Relaxed surfaces of Y3BiO6 (R-3)

Miller indices refer to the conventional cell with roughly a = 9.8 Å, c = 11.6 Å. A slab's termination, or an adsorbate's site, needn't be the most stable one. Unless it was free, the lattice is the bulk crystal's, which may come from another functional.

A (3-1-24) slab (10 Bi, 60 O and 30 Y atoms), relaxed in r2SCAN+rVV10:
100
Lattice="6.758 0 0 -0.2876 21.5049 0 0 0 25.6939" pbc="T T F"
O 4.396 5.152 7.683
O 1.083 17.977 7.935
Y 6.387 19.457 8.024
O 5.636 0.074 8.215
Y 4.253 7.316 8.171
Y 2.7 3.661 8.251
O 4.292 18.782 8.307
O 0.592 3.484 8.394
Bi 3.334 20.812 8.511
Bi 6.228 10.643 8.594
O 2.96 14.952 8.629
O 4.349 9.508 8.672
Y 2.795 17.193 8.938
O 1.642 11.549 9.057
O 2.431 7.499 9.156
O 0.918 20.653 9.229
Y 1.303 13.708 9.293
Y 0.28 1.26 9.469
O 2.586 1.831 9.465
Y 5.866 4.644 9.469
O 6.476 15.098 9.746
O 5.694 12.277 9.769
O 5.434 6.816 9.856
O 3.515 4.442 10.016
Y 2.515 9.761 9.994
Y 4.504 14.211 10.144
O 0.05 9.712 10.399
O 3.413 20.384 10.511
O 5.675 2.755 10.685
Bi 6.2 17.078 10.709
O 4.133 16.293 10.841
O 1.734 17.716 10.873
Bi 2.966 6.313 11.047
O 2.349 14.068 11.131
O 0.934 5.602 11.168
Y 1.209 19.941 11.308
O 6.678 0.09 11.436
Y 3.426 2.717 11.385
Y 6.642 7.654 11.539
O 3.613 10.701 11.691
O 1.971 8.37 11.853
Y 5.815 11.173 11.9
O 5.028 13.333 12.341
Y 2.403 16.086 12.251
O 6.101 18.877 12.267
Y 4.563 20.557 12.327
O 0.026 16.151 12.615
O 3.281 4.7 12.677
Bi 6.327 1.892 12.847
O 1.706 2.576 12.785
Bi 2.804 12.645 12.847
O 4.189 1.208 12.909
O 2.327 20.589 13.017
O 5.581 9.138 13.079
Y 1.045 4.732 13.367
O 6.265 6.412 13.427
Y 3.205 9.203 13.443
O 0.58 11.956 13.353
Y 6.551 14.116 13.794
O 3.637 16.919 13.841
O 1.994 14.588 14.003
Y 5.724 17.635 14.155
Y 2.469 1.068 14.309
O 5.975 3.694 14.258
Y 4.399 5.348 14.386
O 4.673 19.687 14.525
O 3.259 11.221 14.563
Bi 2.642 18.976 14.647
O 3.873 7.573 14.821
O 1.475 8.997 14.853
O 0.22 1.029 15.009
Bi 6.166 8.211 14.984
O 2.194 4.905 15.183
O 5.558 15.577 15.295
Y 1.104 11.078 15.55
Y 3.093 15.528 15.7
O 2.093 20.847 15.678
O 0.174 18.473 15.838
O 5.89 10.191 15.948
O -0.086 13.012 15.925
O 3.31 1.953 16.229
Y 5.615 2.524 16.225
Y -0.258 20.645 16.225
Y 4.305 11.581 16.401
O 4.69 4.636 16.465
O 3.177 17.79 16.538
O 3.965 13.74 16.637
Y 2.812 8.096 16.756
O 1.259 15.781 17.022
O 2.647 10.337 17.065
Bi 6.138 14.646 17.1
Bi 2.273 4.477 17.183
O 5.304 0.3 17.3
Y 3.195 0.123 17.443
O 1.315 6.507 17.387
O 0.26 3.71 17.479
Y 1.355 17.973 17.523
Y 5.979 5.832 17.67
O 4.524 7.312 17.759
O 1.211 20.137 18.011

A (10-14) slab (8 Bi, 48 O and 24 Y atoms), relaxed in r2SCAN+rVV10 with the first 33 atoms held:
80
Lattice="9.6585 0 0 0 11.788 0 0 0 27.1415" pbc="T T F"
Y 1.464 5.05 11.546
Y 2.371 8.554 11.691
O 3.634 4.091 11.881
O 0.643 7.093 12.067
O 0.87 0.768 12.398
O 6.895 5.516 12.37
O 3.78 10.166 12.422
Y 8.752 10.953 12.513
O 7.966 8.812 12.655
O 6.521 11.22 12.782
Y 5.736 9.078 12.925
O 3.959 7.475 13.04
O 1.049 9.865 13.016
O 7.593 2.727 13.068
O 4.186 1.151 13.371
O 1.195 4.153 13.556
Y 2.458 11.478 13.746
Y 3.365 3.193 13.892
Bi 0 2.184 14.073
Bi 0 8.078 14.073
Y 6.293 1.176 14.255
Y 7.2 4.679 14.4
O 8.463 0.216 14.591
O 5.472 3.218 14.776
O 2.065 1.642 15.079
O 8.61 6.292 15.131
O 5.699 8.682 15.107
Y 3.922 7.079 15.222
O 3.137 4.937 15.364
O 1.692 7.345 15.492
Y 0.907 5.204 15.634
O 8.788 3.601 15.749
O 5.878 5.991 15.725
O 7.584 10.616 7.768
O 4.178 8.763 7.904
O 1.212 11.73 8.332
Y 2.561 7.631 8.516
Bi 9.45 9.945 8.478
Y 3.215 10.94 8.66
Y 6.223 9.015 8.856
Y 7.289 0.555 9.173
O 8.302 8.181 9.229
O 5.397 10.947 9.361
O 8.605 2.12 9.715
O 2.131 9.341 9.663
O 5.652 4.6 9.798
O 3.208 0.937 9.906
Y 3.998 3.115 9.998
O 1.846 3.381 10.002
Y 0.956 1.39 10.124
O 8.806 11.067 10.241
O 5.92 1.895 10.333
O 2.777 6.644 10.279
O 9.067 5.069 10.718
O 5.953 8.06 10.821
Y 7.458 3.603 10.915
Y 8.243 7.054 11.126
Bi 4.83 0.185 11.412
Bi 4.956 6.016 11.376
O 2.377 10.7 15.802
O 9.041 9.06 16.115
O 6.272 0.391 16.282
Y 7.22 7.691 16.323
Y 8.179 11.033 16.662
Bi 4.803 10.115 16.775
Bi 4.803 4.233 16.885
Y 1.556 9.059 16.905
Y 2.386 0.84 17.114
O 3.974 2.309 17.239
O 3.623 8.333 17.157
O 6.749 9.511 17.551
O 0.344 5.074 17.703
Y 8.812 3.409 17.844
O 6.59 3.336 17.959
O 0.572 10.896 17.958
Y 5.704 1.282 18.123
O 4.03 11.602 18.3
O 0.785 1.863 18.415
O 7.882 0.66 18.569
Bi 0.002 0.322 19.528
